Relaxed surfaces of AlVPO5 (C2/c)

Miller indices refer to the conventional cell with roughly a = 7.4 Å, b = 7.4 Å, c = 6.9 Å, beta = 119.5°. A slab's termination, or an adsorbate's site, needn't be the most stable one. Unless it was free, the lattice is the bulk crystal's, which may come from another functional.

A (100) slab (8 Al, 40 O, 8 P and 8 V atoms), relaxed in r2SCAN:
64
Lattice="6.946 0 0 0 7.5363 0 0 0 27.2257" pbc="T T F"
O 4.147 4.273 7.519
O 0.172 3.478 7.573
V 6.292 5.216 7.696
O 0.258 6.862 8.647
O 1.567 1.816 8.756
P 0.315 2.666 8.844
P 3.774 4.842 8.846
O 3.846 0.531 8.881
O 2.524 5.772 8.91
Al 2.127 0.134 8.982
O 6.049 1.734 9.073
O 5.048 5.719 9.192
Al 5.532 7.499 9.15
O 3.589 3.827 10.002
O 0.295 3.653 10.055
V 4.45 1.93 10.383
V 0.998 5.628 10.355
O 1.671 0.054 10.81
O 5.336 0.072 10.972
O 2.941 1.906 11.836
Al 3.453 3.795 11.943
O 6.459 5.64 11.89
P 1.722 0.997 12.037
O 5.195 3.136 11.976
Al 6.944 3.772 11.98
O 1.731 4.486 11.985
O 3.996 5.676 12.122
P 5.25 6.567 12.099
O 0.506 1.923 12.189
O 1.756 0.086 13.269
O 5.237 7.43 13.364
V 5.931 1.903 13.623
V 2.505 5.671 13.603
O 3.198 3.662 13.862
O 6.68 3.854 13.957
O 0.984 5.691 15.036
O 4.44 1.908 15.104
P 3.185 2.799 15.126
Al 1.492 0.004 15.245
O 6.705 0.718 15.24
P 6.713 4.765 15.189
O 3.24 6.904 15.249
Al 4.982 0.027 15.283
O 1.977 1.872 15.336
O 5.495 5.674 15.389
O 3.1 3.84 16.253
O 6.765 3.823 16.416
V 3.986 5.698 16.842
V 0.492 1.86 16.871
O 4.846 0.058 17.223
O 1.194 7.421 17.17
O 3.388 1.951 18.034
Al 2.903 3.731 18.075
Al 6.309 3.902 18.244
O 2.387 5.503 18.153
O 5.912 2.003 18.316
O 4.59 4.299 18.345
P 4.662 1.074 18.379
P 1.174 6.435 18.382
O 6.868 5.585 18.47
O 1.232 3.094 18.579
V 2.143 1.448 19.53
O 4.289 0.505 19.707
O 1.318 7.246 19.653

A (100) slab (8 Al, 40 O, 8 P and 8 V atoms, net moment 0.1 μB), relaxed in r2SCAN with the first 28 atoms held:
64
Lattice="6.946 0 0 0 7.5363 0 0 0 26.1178" pbc="T T F"
V 4.465 1.884 10.802
V 0.992 5.652 10.802
O 1.745 0.063 11.158
O 5.218 7.473 11.158
O 2.965 1.903 12.266
O 6.438 5.634 12.266
P 1.736 0.985 12.385
O 5.209 3.105 12.385
Al 0 3.768 12.385
Al 3.473 3.768 12.385
O 1.736 4.431 12.385
P 5.209 6.552 12.385
O 0.508 1.903 12.505
O 3.981 5.634 12.505
O 1.728 0.063 13.613
O 5.201 7.473 13.613
V 5.954 1.884 13.968
V 2.481 5.652 13.968
O 3.234 3.705 14.324
O 6.707 3.831 14.324
O 4.454 1.866 15.432
O 0.981 5.671 15.432
Al 1.489 0 15.552
Al 4.962 0 15.552
O 6.699 0.663 15.552
P 3.226 2.784 15.552
P 6.699 4.753 15.552
O 3.226 6.873 15.552
O 2.109 0.433 7.373
O 5.582 7.104 7.373
V 3.047 1.858 7.835
V 6.52 5.678 7.835
O 0.085 3.712 7.975
O 3.558 3.824 7.975
Al 1.939 0.046 9.166
O 1.516 2.028 9.217
P 0.193 2.833 9.216
P 3.666 4.704 9.216
O 4.989 5.508 9.217
Al 5.412 7.49 9.166
O 3.716 0.706 9.263
O 5.983 1.805 9.328
O 2.51 5.731 9.328
O 0.243 6.83 9.263
O 0.142 3.742 10.463
O 3.615 3.794 10.463
O 1.994 1.873 15.73
O 5.467 5.663 15.73
O 6.665 3.744 16.694
O 3.192 3.793 16.694
V 0.544 1.797 17.296
V 4.017 5.739 17.296
O 1.251 0.003 17.516
O 4.724 7.534 17.516
O 5.925 2.033 18.472
Al 2.92 3.609 18.511
Al 6.393 3.928 18.511
O 2.452 5.504 18.472
O 1.171 3.107 18.587
O 4.644 4.429 18.587
O 3.479 1.927 18.731
O 0.006 5.61 18.731
P 4.727 0.991 18.915
P 1.254 6.546 18.915

A (20-1) slab (12 Al, 60 O, 12 P and 12 V atoms), relaxed in r2SCAN:
96
Lattice="7.5363 0 0 0 11.7732 0 0 0 25.7688" pbc="T T F"
P 3.094 10.109 7.285
O 6.802 10.205 7.504
O 5.107 3.557 7.939
O 0.149 0.891 8.048
O 2.012 9.387 8.093
O 2.118 2.416 8.232
V 6.012 11.643 8.226
V 1.852 5.974 8.28
O 3.791 6.377 8.268
O 4.064 10.745 8.324
O 5.421 8.22 8.358
O 0.076 5.047 8.521
Al 7.072 8.793 8.47
Al 3.826 2.71 8.717
P 1.133 1.523 9.01
V 6.551 3.65 8.994
O 0.582 7.435 9.032
O 4.594 1.214 9.092
P 4.627 7.222 9.189
O 1.986 0.521 9.832
O 0.228 2.317 10.011
O 5.67 6.467 10.034
V 1.856 8.848 10.011
O 3.496 3.685 10.146
Al 7.513 5.963 10.115
O 7.414 9.509 10.134
Al 3.863 11.667 10.08
O 3.717 7.936 10.229
O 1.868 5.57 10.322
O 5.714 11.227 10.265
O 6.768 4.435 10.909
O 3.071 10.265 10.976
P 2.661 4.494 11.104
P 6.522 10.259 11.132
O 3.822 0.761 11.832
V 1.847 0.031 11.874
Al 7.368 2.959 11.851
O 1.652 3.629 11.856
O 7.522 6.726 11.898
O 5.553 9.338 11.862
V 5.553 5.873 11.981
Al 3.7 8.778 11.958
O 5.616 2.433 12.078
O 3.607 5.102 12.137
O 1.838 8.34 12.077
O 7.453 10.93 12.125
O 0.611 1.507 12.792
P 4.719 1.499 12.849
P 0.951 7.377 12.92
O 4.379 7.37 12.977
O 7.376 3.775 13.632
O 3.684 9.72 13.644
O 5.607 0.537 13.691
O 1.848 6.444 13.691
Al 7.468 0.099 13.811
V 1.785 3.003 13.788
O 3.753 2.15 13.871
O 5.42 5.247 13.913
Al 3.6 5.918 13.918
O 0.054 8.115 13.936
V 5.615 8.846 13.895
O 1.785 11.311 13.907
P 2.754 10.391 14.637
P 6.429 4.382 14.665
O 6.839 10.385 14.793
O 3 4.442 14.86
O 5.636 3.306 15.447
O 7.485 0.94 15.54
O 1.946 9.422 15.504
O 7.264 5.192 15.623
O 3.646 11.141 15.634
O 1.902 2.41 15.735
Al 3.744 2.914 15.654
Al 0.095 8.983 15.689
V 5.624 0.029 15.757
O 3.996 6.56 15.758
O 5.754 8.356 15.937
P 0.859 1.655 16.58
O 4.35 1.442 16.736
O 0.826 7.662 16.677
V 2.783 5.227 16.774
P 4.902 7.353 16.759
Al 0.058 6.167 17.051
O 3.844 3.83 17.247
Al 3.304 0.083 17.299
O 1.652 0.657 17.411
O 0.296 9.904 17.445
O 0.022 2.499 17.5
V 5.62 2.902 17.489
O 5.886 6.46 17.537
V 2.244 9.006 17.543
O 3.917 7.986 17.721
O 5.78 11.263 17.676
O 1.338 5.319 17.829
O 3.034 10.445 18.265
P 6.863 10.541 18.484

A (111) slab (16 Al, 80 O, 16 P and 16 V atoms, net moment 0.9 μB), relaxed in r2SCAN with the first 52 atoms held:
128
Lattice="10.249 0 0 2.8531 10.2225 0 0 0 26.6203" pbc="T T F"
V 3.819 0.352 10.917
V 8.943 0.352 10.917
Al 4.532 2.908 10.917
V 5.245 5.463 10.917
V 10.37 5.463 10.917
Al 5.959 8.019 10.917
O 0.637 1.173 11.113
O 2.063 6.285 11.113
P 7.756 3.386 11.295
P 9.182 8.497 11.295
O 1.151 3.7 11.391
O 6.249 3.681 11.375
O 2.578 8.812 11.391
O 7.675 8.792 11.375
O 3.843 4.263 11.987
O 5.269 9.374 11.987
O 4.74 1.602 12.357
O 6.167 6.714 12.357
Al 2.178 4.912 12.499
Al 3.605 10.023 12.499
O 8.439 3.111 12.642
O 9.866 8.222 12.642
O 9.337 0.451 13.012
O 10.763 5.562 13.012
O 1.779 1.013 13.608
O 6.931 1.033 13.624
O 3.206 6.124 13.608
O 8.357 6.144 13.624
P 5.424 1.327 13.704
P 6.85 6.438 13.704
O 2.294 3.54 13.886
O 3.72 8.651 13.886
Al 8.647 1.806 14.082
V 4.236 4.361 14.082
V 9.361 4.361 14.082
Al 10.074 6.917 14.082
V 5.663 9.473 14.082
V 10.787 9.473 14.082
O 4.752 0.072 14.277
O 6.178 5.183 14.277
P 1.622 2.284 14.459
O 10.364 2.579 14.539
P 3.048 7.395 14.459
O 11.79 7.69 14.539
O 5.266 2.599 14.555
O 6.693 7.71 14.555
O 7.958 3.161 15.151
O 9.385 8.272 15.151
O 8.855 0.5 15.521
O 10.282 5.612 15.521
Al 6.294 3.81 15.664
Al 7.72 8.922 15.664
P 7.556 3.556 7.146
O 5.448 8.386 7.138
P 8.983 8.685 7.113
O 3.927 3.261 7.205
O 10.684 8.333 7.36
O 9.188 3.157 7.491
O 2.67 0.711 7.552
O 4.274 5.775 7.572
V 4.655 1.486 7.748
V 11.504 6.394 7.656
V 6.16 6.6 7.727
V 10.175 1.37 7.852
O 6.793 2.353 7.904
O 8.286 7.466 7.89
O 3.449 9.662 7.942
P 5.088 9.551 8.011
Al 10.618 4.086 8.072
P 3.733 4.456 8.099
O 7.408 4.87 8.093
O 8.839 9.976 8.083
O 2.174 4.664 8.3
Al 11.982 9.097 8.256
O 8.601 0.431 8.782
O 10.032 5.528 8.854
Al 6.842 1.023 9.213
O 0.746 2.658 9.184
Al 8.301 6.116 9.222
O 2.182 7.707 9.201
O 4.365 4.189 9.501
O 5.579 9.337 9.472
O 5.178 1.544 9.801
O 6.622 6.691 9.786
O 2.842 2.124 10.536
O 7.88 2.081 10.479
O 9.307 7.202 10.481
P 1.356 2.415 10.593
O 4.274 7.228 10.563
P 2.789 7.509 10.608
O 8.447 4.608 10.672
O 9.888 9.712 10.657
O 2.317 1.998 15.792
O 3.744 7.11 15.792
O 4.595 4.359 16.167
O 6.021 9.471 16.167
O 2.181 4.96 16.635
O 3.607 10.071 16.635
P 9.492 0.117 16.842
P 10.919 5.228 16.842
O 7.217 4.903 16.981
O 8.644 10.015 16.981
Al 2.411 0.661 17.316
O 10.222 3.97 17.299
Al 3.838 5.772 17.315
O 11.648 9.081 17.299
V 3.175 3.306 17.375
V 4.602 8.418 17.375
O 4.09 1.497 17.635
O 6.425 2.29 17.623
O 5.517 6.608 17.635
O 7.852 7.401 17.624
O 9.332 1.238 17.845
O 10.758 6.349 17.846
P 5.542 1.055 17.893
P 6.968 6.166 17.893
O 1.724 2.127 18.236
O 3.15 7.239 18.236
Al 10.304 2.597 18.385
Al 11.731 7.708 18.385
O 3.787 4.427 18.556
O 5.214 9.538 18.557
V 7.549 3.678 18.695
V 8.975 8.789 18.695
O 5.758 0.408 19.265
O 7.184 5.519 19.266
O 9.006 3.169 19.467
O 10.433 8.28 19.467

A (11-2) slab (16 Al, 80 O, 16 P and 16 V atoms), relaxed in r2SCAN:
128
Lattice="10.2847 0 0 -2.772 10.2447 0 0 0 27.1451" pbc="T T F"
V 0.698 9.636 7.467
O -0.168 1.217 7.701
O 0.414 4.118 7.734
O -1.519 6.321 7.683
O -1.078 9.348 7.692
P 7.117 3.21 8.156
P 5.704 8.31 8.166
O 4.364 0.991 8.431
O 3.015 6.23 8.44
V 0.1 2.667 8.569
O 3.743 3.552 8.561
O 2.208 8.731 8.551
V -1.366 7.684 8.726
Al -0.631 5.195 8.823
Al 0.626 0.07 8.875
O 2.055 1.745 8.896
O 6.907 1.742 8.911
O 8.543 3.597 8.859
O 5.54 6.844 8.871
O 7.117 8.723 8.896
Al 5.935 0.128 9.034
O 6.184 4.312 8.965
Al 4.468 5.216 8.952
O 0.644 6.854 8.967
O 4.746 9.396 9.003
P 3.502 2.163 9.12
P 2.115 7.237 9.131
O 0.459 4.223 10.137
O -0.928 9.378 10.131
O -0.182 1.113 10.183
O -1.572 6.208 10.17
V 8.04 0.691 10.333
V 6.633 5.795 10.296
O 3.919 2.135 10.62
O 2.529 7.328 10.627
O 4.557 5.385 10.745
O 5.955 0.264 10.8
P 0.897 4.279 11.588
P -0.496 9.408 11.593
O 8.433 2.219 11.718
O 7.035 7.323 11.688
O 2.34 4.767 11.829
O 0.95 9.879 11.845
O 7.581 4.683 11.886
O 6.208 9.803 11.881
Al -0.242 1.226 12.015
Al 4.903 1.193 12.009
V 4.198 3.733 11.973
Al -1.641 6.318 12.012
Al 3.523 6.315 11.979
V 2.81 8.859 12.012
O 0.83 2.844 12.137
O 4.679 7.88 12.145
O -0.578 7.965 12.114
O 6.065 2.757 12.153
O 1.346 0.149 12.327
O -0.039 5.269 12.314
P 7.503 3.235 12.4
P 6.121 8.351 12.377
O 5.961 0.213 13.294
O 3.875 2.094 13.262
O 4.593 5.323 13.266
O 2.493 7.204 13.255
V 1.812 1.728 13.586
V 0.424 6.853 13.561
O -0.258 1.377 13.891
O 7.927 3.258 13.881
O -1.639 6.487 13.884
O 6.559 8.368 13.852
P 5.017 5.346 14.747
P 6.399 0.23 14.769
O 2.275 3.312 14.833
O 0.89 8.432 14.82
O 2.813 0.617 15.032
O 7.841 0.701 15.002
O 1.405 5.737 15.01
O 6.455 5.824 14.994
Al 3.877 2.263 15.135
Al 2.477 7.355 15.131
Al 7.617 7.388 15.138
V 6.938 9.967 15.134
Al 8.997 2.266 15.167
V 8.322 4.848 15.174
O -0.105 3.814 15.318
O 4.939 3.898 15.261
O -1.487 8.946 15.301
O 3.54 9.023 15.266
O 4.088 6.362 15.429
O 5.485 1.258 15.458
P 1.339 4.302 15.559
P -0.041 9.418 15.553
O 6.565 8.317 16.347
O 7.963 3.196 16.401
O -0.293 1.253 16.52
O -1.683 6.446 16.527
V 4.48 7.89 16.814
V 5.887 2.786 16.851
O 3.808 2.373 16.976
O 1.777 4.358 17.01
O 2.417 7.468 16.964
O 0.391 9.448 17.016
P 0.121 1.344 18.016
P -1.267 6.418 18.026
Al 6.585 8.453 18.112
O 5.002 9.43 18.144
O 1.592 1.727 18.18
Al 8.052 3.365 18.195
O 6.336 4.269 18.182
O 5.613 6.839 18.236
O 6.98 1.737 18.276
Al 2.867 3.386 18.323
O 3.977 4.984 18.288
O 0.181 6.836 18.251
Al 1.609 8.511 18.271
O 2.631 10.103 18.25
V 3.601 0.897 18.421
O 8.777 5.029 18.586
V 2.135 5.914 18.578
O 7.54 10.095 18.596
O 9.505 2.351 18.707
O 8.156 7.59 18.715
P 6.816 0.271 18.98
P 5.403 5.371 18.99
O 1.822 4.463 19.413
O 2.404 7.364 19.445
O 3.754 2.26 19.463
O 0.541 9.478 19.455
V -1.235 9.19 19.68
